Relaxed structures from a DFT study of C at the coincidence interface of Rh(111) with N-terminated wurtzite AlN(000-1)

They can include metastable forms and reference structures, such as a clean host or a free molecule. Learned potentials proposed many of the starting structures, and made any amorphous part.

A periodic cell (Al36CN36Rh84), relaxed in r2SCAN with the first 30 atoms held:
157
Lattice="8.0621 4.6547 0 -8.0621 4.6547 0 0 0 25.6194" pbc="T T T"
N -0.891 1.541 21.264
N -3.59 3.099 21.264
N 1.785 3.099 21.264
N -6.266 4.657 21.264
N -0.891 4.657 21.264
N 4.484 4.657 21.264
N -3.579 6.196 21.264
N 1.796 6.196 21.264
N -0.902 7.754 21.264
Al -2.676 1.566 21.894
Al 2.699 1.566 21.894
Al -0.02 3.099 21.894
Al 5.354 3.098 21.894
Al -2.676 4.632 21.894
Al 2.699 4.632 21.894
Al 0.011 6.221 21.894
Al 2.667 7.753 21.894
Al 0.012 9.287 21.894
Rh -1.791 3.099 24.238
Rh 3.584 3.099 24.238
Rh 0.897 7.754 24.238
Rh -0.451 0.773 24.287
Rh -4.474 3.101 24.287
Rh 0.9 3.101 24.287
Rh -5.821 5.422 24.287
Rh -3.138 5.429 24.287
Rh -0.447 5.422 24.287
Rh 2.237 5.428 24.287
Rh 4.928 5.422 24.287
Rh -1.787 7.756 24.287
Rh -3.148 2.3 0.835
Rh -0.466 2.334 0.834
Rh 2.227 2.301 0.834
Rh -7.211 4.641 0.833
Rh -4.505 4.644 0.846
Rh -1.837 4.64 0.833
Rh 0.871 4.644 0.845
Rh 3.538 4.641 0.832
Rh 6.244 4.643 0.846
Rh -3.154 6.991 0.834
Rh -0.459 6.955 0.832
Rh 2.222 6.99 0.833
Rh -1.831 1.535 3.014
Rh 0.848 1.536 3.008
Rh -5.871 3.87 3.014
Rh -3.183 3.859 3.014
Rh -0.497 3.868 3.013
Rh 2.19 3.86 3.012
Rh 4.877 3.869 3.013
Rh -4.519 6.192 3.014
Rh -1.838 6.191 3.006
Rh 0.857 6.191 3.015
Rh 3.538 6.191 3.007
Rh -0.495 8.507 3.01
Rh -0.514 0.752 5.197
Rh -4.545 3.083 5.199
Rh -1.86 3.078 5.199
Rh 0.828 3.08 5.2
Rh 3.512 3.088 5.198
Rh -5.891 5.414 5.204
Rh -3.207 5.412 5.202
Rh -0.515 5.411 5.195
Rh 2.176 5.412 5.206
Rh 4.857 5.411 5.207
Rh -1.863 7.738 5.198
Rh 0.831 7.738 5.202
Rh -3.227 2.305 7.39
Rh -0.537 2.284 7.379
Rh 2.15 2.306 7.388
Rh -7.244 4.629 7.382
Rh -4.559 4.635 7.401
Rh -1.873 4.63 7.365
Rh 0.817 4.631 7.392
Rh 3.498 4.635 7.399
Rh 6.179 4.634 7.399
Rh -3.236 6.962 7.379
Rh -0.54 6.965 7.37
Rh 2.159 6.956 7.391
Rh -0.539 3.811 9.487
Rh -1.923 6.218 9.514
Rh 0.819 6.184 9.539
Rh -0.578 8.483 9.549
Rh -1.871 1.503 9.585
Rh 0.803 1.507 9.596
Rh -3.246 3.83 9.566
Rh 2.118 3.838 9.588
Rh -5.909 3.869 9.564
Rh 4.799 3.888 9.602
Rh -4.556 6.173 9.589
Rh 3.473 6.183 9.623
Rh -0.673 5.338 11.541
Rh -1.918 3.05 11.672
Rh 3.451 3.065 11.693
Rh 0.743 7.776 11.683
Rh -0.517 0.663 11.777
Rh 0.67 3.044 11.796
Rh -4.69 3.084 11.82
Rh -3.211 5.307 11.786
Rh -5.873 5.497 11.785
Rh 4.868 5.488 11.81
Rh -2.024 7.726 11.809
Rh 2.152 5.321 11.902
C 0.522 6.172 12.749
N -2.644 1.542 13.827
N -8.008 4.675 13.825
N -2.613 4.7 13.824
N -5.33 6.208 13.818
N -5.258 3.126 13.895
N 0.082 3.122 13.859
N 2.745 4.675 13.901
N -2.575 7.747 13.871
N 0.174 6.231 14.064
Al -0.839 1.568 14.363
Al -3.485 3.129 14.38
Al 1.853 3.109 14.393
Al -0.847 4.629 14.416
Al 4.556 4.639 14.383
Al -6.207 4.661 14.379
Al -3.531 6.22 14.376
Al 2.021 6.236 14.548
Al -0.835 7.83 14.452
N -0.848 1.562 16.281
N -3.51 3.116 16.297
N 1.848 3.108 16.305
N -6.224 4.656 16.294
N -0.842 4.666 16.304
N 4.535 4.65 16.296
N -3.539 6.216 16.29
N -0.833 7.766 16.329
N 1.88 6.221 16.394
Al -2.636 1.555 16.877
Al -5.299 3.134 16.912
Al 0.051 3.105 16.88
Al 2.754 4.641 16.913
Al -8.01 4.673 16.892
Al -2.637 4.669 16.886
Al -5.329 6.21 16.88
Al 0.063 6.213 16.908
Al -2.639 7.758 16.888
N -2.657 1.553 18.777
N -5.337 3.116 18.797
N 0.028 3.105 18.777
N 2.723 4.647 18.799
N -8.031 4.66 18.784
N -2.655 4.66 18.78
N -5.345 6.208 18.778
N 0.032 6.208 18.793
N -2.658 7.757 18.782
Al -0.869 1.553 19.368
Al -3.551 3.107 19.371
Al 1.815 3.1 19.369
Al -6.242 4.663 19.373
Al -0.866 4.658 19.369
Al 4.513 4.656 19.372
Al -3.556 6.206 19.368
Al 1.828 6.207 19.366
Al -0.87 7.761 19.368

A periodic cell (Al36CN36Rh84), relaxed in r2SCAN with the first 30 atoms held:
157
Lattice="8.0621 4.6547 0 -8.0621 4.6547 0 0 0 25.6194" pbc="T T T"
N -0.891 1.541 21.264
N -3.59 3.099 21.264
N 1.785 3.099 21.264
N -6.266 4.657 21.264
N -0.891 4.657 21.264
N 4.484 4.657 21.264
N -3.579 6.196 21.264
N 1.796 6.196 21.264
N -0.902 7.754 21.264
Al -2.676 1.566 21.894
Al 2.699 1.566 21.894
Al -0.02 3.099 21.894
Al 5.354 3.098 21.894
Al -2.676 4.632 21.894
Al 2.699 4.632 21.894
Al 0.011 6.221 21.894
Al 2.667 7.753 21.894
Al 0.012 9.287 21.894
Rh -1.791 3.099 24.238
Rh 3.584 3.099 24.238
Rh 0.897 7.754 24.238
Rh -0.451 0.773 24.287
Rh -4.474 3.101 24.287
Rh 0.9 3.101 24.287
Rh -5.821 5.422 24.287
Rh -3.138 5.429 24.287
Rh -0.447 5.422 24.287
Rh 2.237 5.428 24.287
Rh 4.928 5.422 24.287
Rh -1.787 7.756 24.287
Rh -3.148 2.313 0.833
Rh -0.465 2.347 0.834
Rh 2.227 2.312 0.834
Rh -7.212 4.652 0.826
Rh -4.505 4.657 0.845
Rh -1.837 4.653 0.832
Rh 0.872 4.656 0.844
Rh 3.539 4.653 0.832
Rh 6.246 4.655 0.847
Rh -3.154 7.002 0.831
Rh -0.461 6.967 0.834
Rh 2.221 7.003 0.832
Rh -1.83 1.56 3.01
Rh 0.852 1.559 3.007
Rh -5.875 3.895 3.01
Rh -3.183 3.882 3.01
Rh -0.494 3.89 3.011
Rh 2.195 3.88 3.011
Rh 4.881 3.892 3.009
Rh -4.517 6.215 3.012
Rh -1.837 6.212 3.003
Rh 0.858 6.213 3.01
Rh 3.537 6.217 3.005
Rh -0.495 8.534 3.016
Rh -0.51 0.787 5.192
Rh -4.547 3.117 5.197
Rh -1.857 3.118 5.193
Rh 0.835 3.119 5.205
Rh 3.523 3.116 5.194
Rh -5.886 5.445 5.202
Rh -3.199 5.443 5.202
Rh -0.515 5.442 5.192
Rh 2.179 5.444 5.199
Rh 4.86 5.444 5.195
Rh -1.86 7.765 5.201
Rh 0.831 7.769 5.198
Rh -0.535 2.344 7.362
Rh 2.162 2.343 7.391
Rh -3.249 2.364 7.352
Rh -7.243 4.672 7.377
Rh -4.569 4.68 7.413
Rh -1.874 4.676 7.382
Rh 0.814 4.656 7.379
Rh 3.505 4.671 7.383
Rh 6.183 4.668 7.387
Rh -3.217 6.996 7.385
Rh -0.536 6.995 7.381
Rh 2.149 6.995 7.386
Rh -1.939 1.612 9.454
Rh 0.807 1.586 9.534
Rh 0.818 6.189 9.532
Rh -0.564 8.522 9.518
Rh -5.936 3.92 9.585
Rh -3.267 3.895 9.571
Rh -0.559 3.929 9.575
Rh 2.124 3.877 9.571
Rh 4.816 3.921 9.591
Rh -4.554 6.223 9.609
Rh -1.897 6.23 9.607
Rh 3.473 6.228 9.6
Rh -0.608 0.857 11.545
Rh -1.904 3.122 11.652
Rh 3.448 3.114 11.688
Rh 0.793 7.761 11.696
Rh -4.664 3.111 11.82
Rh 0.696 3.163 11.801
Rh -3.184 5.363 11.8
Rh 2.199 5.362 11.768
Rh 4.887 5.55 11.773
Rh -0.491 5.557 11.771
Rh -2.02 7.77 11.815
Rh -5.906 5.522 11.937
C -7.559 4.664 12.805
N 2.736 4.638 13.807
N -2.639 4.653 13.822
N 5.454 6.146 13.826
N 0.051 6.171 13.832
N -5.254 3.062 13.895
N 0.085 3.07 13.856
N -5.321 6.168 13.921
N -2.575 7.751 13.875
N -7.895 4.606 14.113
Al -0.846 1.565 14.423
Al -3.48 3.064 14.378
Al 1.856 3.085 14.397
Al -0.837 4.623 14.362
Al 4.534 4.628 14.372
Al -3.507 6.204 14.385
Al 1.855 6.183 14.376
Al -0.841 7.663 14.469
Al -6.037 4.603 14.561
N -0.842 1.53 16.311
N -3.509 3.078 16.296
N 1.848 3.087 16.308
N -0.848 4.63 16.282
N 4.523 4.632 16.289
N -3.527 6.197 16.299
N 1.839 6.191 16.293
N -0.837 7.732 16.342
N -6.18 4.624 16.405
Al -2.637 1.524 16.887
Al 0.051 3.089 16.884
Al -8 4.634 16.91
Al -2.635 4.638 16.879
Al 2.735 4.639 16.882
Al -5.308 6.207 16.915
Al 0.053 6.173 16.895
Al -2.642 7.744 16.893
Al 2.765 7.711 16.916
N -2.655 1.536 18.781
N 0.028 3.091 18.78
N -8.03 4.642 18.795
N -2.657 4.642 18.778
N 2.718 4.643 18.779
N -5.339 6.203 18.8
N 0.032 6.189 18.787
N -2.659 7.748 18.785
N 2.726 7.732 18.8
Al -0.866 1.538 19.369
Al -3.55 3.089 19.372
Al 1.816 3.095 19.37
Al -6.234 4.643 19.366
Al -0.869 4.643 19.369
Al 4.506 4.645 19.369
Al -3.55 6.194 19.372
Al 1.821 6.187 19.374
Al -0.87 7.744 19.368

A periodic cell (Al36CN36Rh84), relaxed in r2SCAN with the first 30 atoms held:
157
Lattice="8.0621 4.6547 0 -8.0621 4.6547 0 0 0 25.6194" pbc="T T T"
N -0.891 1.541 21.264
N -3.59 3.099 21.264
N 1.785 3.099 21.264
N -6.266 4.657 21.264
N -0.891 4.657 21.264
N 4.484 4.657 21.264
N -3.579 6.196 21.264
N 1.796 6.196 21.264
N -0.902 7.754 21.264
Al -2.676 1.566 21.894
Al 2.699 1.566 21.894
Al -0.02 3.099 21.894
Al 5.354 3.098 21.894
Al -2.676 4.632 21.894
Al 2.699 4.632 21.894
Al 0.011 6.221 21.894
Al 2.667 7.753 21.894
Al 0.012 9.287 21.894
Rh -1.791 3.099 24.238
Rh 3.584 3.099 24.238
Rh 0.897 7.754 24.238
Rh -0.451 0.773 24.287
Rh -4.474 3.101 24.287
Rh 0.9 3.101 24.287
Rh -5.821 5.422 24.287
Rh -3.138 5.429 24.287
Rh -0.447 5.422 24.287
Rh 2.237 5.428 24.287
Rh 4.928 5.422 24.287
Rh -1.787 7.756 24.287
Rh -3.124 2.306 0.838
Rh -0.442 2.341 0.838
Rh 2.252 2.307 0.838
Rh -7.188 4.647 0.838
Rh -1.813 4.646 0.838
Rh 3.562 4.648 0.837
Rh 6.27 4.649 0.849
Rh -3.129 6.996 0.839
Rh -0.437 6.961 0.838
Rh 2.245 6.997 0.838
Rh -4.48 4.649 0.852
Rh 0.895 4.649 0.852
Rh -1.787 1.547 3.022
Rh 0.895 1.548 3.015
Rh -5.828 3.881 3.022
Rh -3.139 3.868 3.022
Rh -0.452 3.88 3.022
Rh 2.237 3.869 3.022
Rh 4.923 3.88 3.023
Rh -4.473 6.202 3.022
Rh -1.793 6.201 3.015
Rh 0.901 6.202 3.022
Rh 3.581 6.203 3.015
Rh -0.451 8.524 3.023
Rh -0.445 0.772 5.21
Rh -4.482 3.099 5.216
Rh -1.795 3.101 5.212
Rh 0.894 3.098 5.213
Rh 3.579 3.096 5.212
Rh -5.824 5.426 5.216
Rh -3.138 5.424 5.216
Rh -0.451 5.425 5.213
Rh 2.237 5.426 5.213
Rh 4.921 5.43 5.21
Rh -1.795 7.748 5.211
Rh 0.896 7.752 5.212
Rh -3.148 2.326 7.403
Rh -0.437 2.317 7.391
Rh 2.24 2.333 7.398
Rh -1.787 4.642 7.398
Rh 0.894 4.65 7.416
Rh -7.161 4.658 7.403
Rh -4.482 4.651 7.423
Rh 3.58 4.664 7.391
Rh 6.268 4.65 7.382
Rh -3.134 6.968 7.402
Rh -0.462 6.97 7.391
Rh 2.227 6.976 7.398
Rh -1.769 1.612 9.553
Rh 0.921 1.562 9.613
Rh -5.831 3.906 9.606
Rh -3.163 3.854 9.605
Rh -0.449 3.901 9.6
Rh 2.213 3.862 9.601
Rh 4.855 3.865 9.55
Rh -4.452 6.191 9.606
Rh -1.796 6.168 9.612
Rh 0.915 6.187 9.6
Rh 3.552 6.219 9.613
Rh -0.409 8.473 9.553
C 6.266 4.65 10.776
Rh -1.787 3.149 11.714
Rh 3.534 3.081 11.714
Rh 0.93 7.719 11.715
Rh -4.589 3.111 11.818
Rh 0.775 3.097 11.815
Rh -3.097 5.329 11.816
Rh 2.294 5.323 11.814
Rh -5.764 5.512 11.817
Rh -0.393 5.526 11.815
Rh -0.329 0.679 11.927
Rh 4.942 5.58 11.925
Rh -1.933 7.692 11.925
N -5.354 3.097 13.844
N 0.013 3.099 13.844
N -2.698 4.667 13.841
N 2.679 4.659 13.842
N -5.387 6.182 13.843
N -0.006 6.188 13.843
N -0.008 0.026 13.911
N 5.35 6.179 13.911
N -2.657 7.742 13.91
Al -0.908 1.564 14.417
Al -3.581 3.105 14.396
Al 1.792 3.095 14.382
Al -6.266 4.643 14.396
Al -0.899 4.649 14.381
Al 4.468 4.63 14.417
Al -3.592 6.199 14.395
Al 1.792 6.202 14.381
Al -0.875 7.753 14.417
N -0.902 1.558 16.316
N -3.578 3.102 16.301
N 1.796 3.097 16.291
N -6.27 4.643 16.301
N -0.899 4.646 16.291
N 4.471 4.638 16.316
N -3.589 6.203 16.301
N 1.79 6.206 16.291
N -0.883 7.752 16.316
Al 0.002 0.001 16.884
Al 0.003 3.103 16.882
Al 2.682 4.649 16.883
Al -2.688 4.652 16.882
Al -5.377 6.2 16.881
Al 0.003 6.196 16.882
Al 5.368 6.2 16.884
Al -2.684 7.748 16.884
Al 2.689 7.752 16.881
N 0.001 3.101 18.78
N -2.686 4.65 18.78
N 2.685 4.649 18.78
N -5.375 6.203 18.78
N 0.002 6.2 18.78
N 5.373 6.202 18.782
N -2.687 7.751 18.782
N 2.687 7.752 18.78
N 0.002 9.306 18.782
Al -0.895 1.546 19.362
Al -3.585 3.099 19.363
Al 1.789 3.099 19.365
Al -6.269 4.652 19.363
Al -0.894 4.652 19.365
Al 4.48 4.651 19.362
Al -3.582 6.199 19.363
Al 1.793 6.199 19.365
Al -0.896 7.753 19.362

A periodic cell (Al36CN36Rh84), relaxed in r2SCAN with the first 30 atoms held:
157
Lattice="8.0621 4.6547 0 -8.0621 4.6547 0 0 0 25.6194" pbc="T T T"
N -0.891 1.541 21.264
N -3.59 3.099 21.264
N 1.785 3.099 21.264
N -6.266 4.657 21.264
N -0.891 4.657 21.264
N 4.484 4.657 21.264
N -3.579 6.196 21.264
N 1.796 6.196 21.264
N -0.902 7.754 21.264
Al -2.676 1.566 21.894
Al 2.699 1.566 21.894
Al -0.02 3.099 21.894
Al 5.354 3.098 21.894
Al -2.676 4.632 21.894
Al 2.699 4.632 21.894
Al 0.011 6.221 21.894
Al 2.667 7.753 21.894
Al 0.012 9.287 21.894
Rh -1.791 3.099 24.238
Rh 3.584 3.099 24.238
Rh 0.897 7.754 24.238
Rh -0.451 0.773 24.287
Rh -4.474 3.101 24.287
Rh 0.9 3.101 24.287
Rh -5.821 5.422 24.287
Rh -3.138 5.429 24.287
Rh -0.447 5.422 24.287
Rh 2.237 5.428 24.287
Rh 4.928 5.422 24.287
Rh -1.787 7.756 24.287
Rh -3.129 2.303 0.839
Rh -0.448 2.337 0.839
Rh 2.246 2.302 0.839
Rh -7.192 4.643 0.836
Rh -1.818 4.643 0.84
Rh 3.557 4.643 0.84
Rh -3.134 6.993 0.839
Rh -0.441 6.957 0.837
Rh 2.24 6.992 0.838
Rh -4.486 4.646 0.851
Rh 0.889 4.645 0.851
Rh 6.264 4.646 0.851
Rh -1.797 1.541 3.024
Rh 0.885 1.539 3.016
Rh -5.837 3.871 3.022
Rh -3.149 3.863 3.023
Rh -0.462 3.872 3.025
Rh 2.228 3.86 3.022
Rh 4.914 3.872 3.024
Rh -4.483 6.195 3.023
Rh -1.802 6.194 3.016
Rh 0.891 6.193 3.022
Rh 3.571 6.195 3.018
Rh -0.461 8.516 3.023
Rh -0.465 0.762 5.21
Rh -4.495 3.085 5.214
Rh -1.808 3.089 5.214
Rh 0.878 3.091 5.216
Rh 3.565 3.09 5.216
Rh -5.837 5.418 5.211
Rh -3.151 5.414 5.22
Rh -0.468 5.416 5.216
Rh 2.226 5.415 5.215
Rh 4.91 5.414 5.22
Rh -1.811 7.741 5.213
Rh 0.88 7.739 5.209
Rh -3.166 2.319 7.399
Rh -0.478 2.302 7.399
Rh 2.225 2.314 7.396
Rh -7.182 4.636 7.369
Rh -1.805 4.636 7.4
Rh 0.876 4.632 7.42
Rh 3.57 4.64 7.4
Rh 6.25 4.643 7.421
Rh -4.492 4.65 7.417
Rh -3.146 6.966 7.403
Rh -0.467 6.961 7.396
Rh 2.208 6.953 7.404
Rh -1.82 1.539 9.589
Rh 0.868 1.594 9.566
Rh -5.787 3.834 9.551
Rh -3.169 3.844 9.604
Rh 2.204 3.838 9.595
Rh -0.495 3.879 9.606
Rh 4.885 3.895 9.607
Rh 0.894 6.149 9.6
Rh -4.444 6.204 9.601
Rh -1.813 6.179 9.621
Rh 3.552 6.181 9.622
Rh -0.534 8.464 9.57
C -7.156 4.629 10.769
Rh -1.821 3.062 11.705
Rh 3.527 3.102 11.697
Rh -4.603 3.063 11.847
Rh 0.748 3.117 11.842
Rh -3.113 5.289 11.826
Rh 2.261 5.32 11.811
Rh -0.461 5.469 11.78
Rh 4.927 5.497 11.802
Rh -1.986 7.704 11.841
Rh -0.51 0.669 11.937
Rh -5.746 5.538 11.88
Rh 0.824 7.649 11.864
N -2.681 4.681 13.849
N 2.696 4.672 13.838
N 0.018 6.219 13.803
N 5.392 6.191 13.834
N -0.008 0.03 13.919
N -5.332 3.105 13.869
N 0.039 3.117 13.865
N -5.375 6.187 13.879
N -2.656 7.753 13.868
Al -0.883 1.583 14.43
Al -3.551 3.107 14.384
Al 1.816 3.109 14.393
Al -6.259 4.646 14.417
Al -0.878 4.669 14.37
Al 4.495 4.652 14.383
Al -3.577 6.212 14.397
Al 1.813 6.21 14.388
Al -0.885 7.763 14.403
N -0.89 1.569 16.319
N -3.56 3.105 16.293
N 1.811 3.107 16.3
N -6.263 4.648 16.314
N -0.884 4.661 16.282
N 4.488 4.654 16.292
N -3.577 6.214 16.302
N 1.799 6.212 16.292
N -0.879 7.757 16.305
Al 0.007 0.004 16.884
Al -2.682 1.553 16.886
Al -5.357 3.102 16.879
Al 0.016 3.117 16.881
Al -2.674 4.66 16.875
Al 2.699 4.659 16.879
Al -5.365 6.207 16.884
Al 0.011 6.208 16.884
Al -2.677 7.76 16.88
N -2.682 1.551 18.782
N -5.367 3.101 18.778
N 0.007 3.107 18.779
N -8.057 4.655 18.782
N -2.679 4.654 18.776
N 2.695 4.655 18.778
N -5.368 6.207 18.781
N 0.008 6.206 18.78
N -2.682 7.758 18.779
Al -0.889 1.551 19.362
Al -3.578 3.103 19.364
Al 1.796 3.104 19.363
Al -6.263 4.655 19.362
Al -0.889 4.657 19.366
Al 4.486 4.656 19.365
Al -3.576 6.204 19.362
Al 1.8 6.204 19.364
Al -0.892 7.758 19.363

A periodic cell (Al36CN36Rh83), relaxed in r2SCAN with the first 30 atoms held:
156
Lattice="8.0621 4.6547 0 -8.0621 4.6547 0 0 0 25.6194" pbc="T T T"
N -0.891 1.541 21.264
N -3.59 3.099 21.264
N 1.785 3.099 21.264
N -6.266 4.657 21.264
N -0.891 4.657 21.264
N 4.484 4.657 21.264
N -3.579 6.196 21.264
N 1.796 6.196 21.264
N -0.902 7.754 21.264
Al -2.676 1.566 21.894
Al 2.699 1.566 21.894
Al -0.02 3.099 21.894
Al 5.354 3.098 21.894
Al -2.676 4.632 21.894
Al 2.699 4.632 21.894
Al 0.011 6.221 21.894
Al 2.667 7.753 21.894
Al 0.012 9.287 21.894
Rh -1.791 3.099 24.238
Rh 3.584 3.099 24.238
Rh 0.897 7.754 24.238
Rh -0.451 0.773 24.287
Rh -4.474 3.101 24.287
Rh 0.9 3.101 24.287
Rh -5.821 5.422 24.287
Rh -3.138 5.429 24.287
Rh -0.447 5.422 24.287
Rh 2.237 5.428 24.287
Rh 4.928 5.422 24.287
Rh -1.787 7.756 24.287
Rh -3.12 2.307 0.84
Rh -0.439 2.341 0.84
Rh 2.252 2.306 0.842
Rh -7.186 4.646 0.842
Rh -1.81 4.648 0.839
Rh 3.565 4.648 0.843
Rh -3.127 6.996 0.843
Rh -0.434 6.96 0.843
Rh 2.249 6.995 0.843
Rh -4.476 4.649 0.857
Rh 0.896 4.649 0.852
Rh 6.272 4.651 0.856
Rh -1.78 1.549 3.028
Rh 0.901 1.546 3.023
Rh -5.822 3.88 3.028
Rh -3.133 3.869 3.029
Rh -0.447 3.88 3.029
Rh 2.241 3.869 3.029
Rh 4.928 3.881 3.029
Rh -4.469 6.203 3.029
Rh -1.789 6.205 3.024
Rh 0.906 6.203 3.028
Rh 3.585 6.202 3.024
Rh -0.446 8.522 3.029
Rh -0.443 0.775 5.224
Rh -4.473 3.097 5.221
Rh -1.789 3.097 5.227
Rh 0.901 3.093 5.214
Rh 3.591 3.097 5.22
Rh -5.812 5.423 5.234
Rh -3.129 5.428 5.221
Rh -0.45 5.429 5.218
Rh 2.246 5.425 5.228
Rh 4.93 5.426 5.22
Rh -1.787 7.76 5.239
Rh 0.899 7.757 5.217
Rh -3.125 2.333 7.412
Rh -0.44 2.317 7.417
Rh 2.233 2.318 7.405
Rh -7.161 4.642 7.409
Rh -4.476 4.647 7.423
Rh 6.276 4.648 7.429
Rh -1.784 4.659 7.413
Rh 0.902 4.653 7.385
Rh 3.597 4.657 7.419
Rh -3.141 6.972 7.416
Rh -0.45 6.975 7.415
Rh 2.257 6.975 7.403
Rh 0.887 1.518 9.626
Rh -1.762 1.552 9.625
Rh -0.536 3.843 9.581
Rh 2.283 3.813 9.564
Rh -5.818 3.904 9.612
Rh -3.139 3.853 9.63
Rh 4.928 3.915 9.623
Rh -4.449 6.176 9.616
Rh -1.824 6.199 9.636
Rh 3.634 6.219 9.63
Rh 0.931 6.258 9.566
Rh -0.476 8.498 9.617
C 0.871 4.619 10.787
Rh 3.634 3.06 11.732
Rh 0.912 7.815 11.723
Rh -0.399 0.662 11.804
Rh -4.601 3.092 11.803
Rh -3.011 5.224 11.805
Rh -5.753 5.55 11.815
Rh 5.056 5.659 11.801
Rh -1.908 7.773 11.813
Rh 0.639 3.024 11.909
Rh 2.384 5.305 11.901
Rh -0.416 5.601 11.919
N -0.017 0.015 13.835
N -5.365 3.1 13.829
N -2.706 4.669 13.824
N -5.387 6.193 13.832
N 5.355 6.182 13.827
N -2.675 7.751 13.827
N 0.019 3.086 13.892
N 2.679 4.676 13.89
N -0.029 6.177 13.906
Al -0.92 1.554 14.375
Al -3.571 3.099 14.356
Al 1.799 3.101 14.405
Al -0.921 4.62 14.393
Al 4.482 4.647 14.386
Al -6.278 4.651 14.376
Al -3.588 6.201 14.377
Al 1.779 6.215 14.405
Al -0.9 7.76 14.391
N -0.906 1.549 16.29
N -3.582 3.098 16.277
N 1.799 3.098 16.306
N -6.278 4.647 16.285
N -0.909 4.639 16.302
N 4.475 4.643 16.294
N -3.59 6.208 16.286
N 1.783 6.212 16.305
N -0.897 7.757 16.295
Al -5.373 3.102 16.873
Al -0.003 3.094 16.873
Al -2.697 4.649 16.873
Al 2.686 4.655 16.878
Al 8.057 4.654 16.873
Al -5.377 6.199 16.877
Al -0.01 6.198 16.873
Al 5.369 6.202 16.871
Al -2.69 7.753 16.878
N -0.002 3.097 18.776
N -2.692 4.649 18.775
N 2.687 4.651 18.778
N -5.376 6.201 18.777
N -0.003 6.202 18.776
N 5.372 6.203 18.774
N -2.69 7.753 18.778
N 2.686 7.756 18.775
N -0.001 9.305 18.775
Al -0.897 1.546 19.36
Al -3.587 3.099 19.361
Al 1.788 3.099 19.359
Al -6.271 4.652 19.361
Al -0.897 4.651 19.358
Al 4.479 4.653 19.361
Al -3.584 6.199 19.362
Al 1.79 6.201 19.358
Al -0.899 7.753 19.36
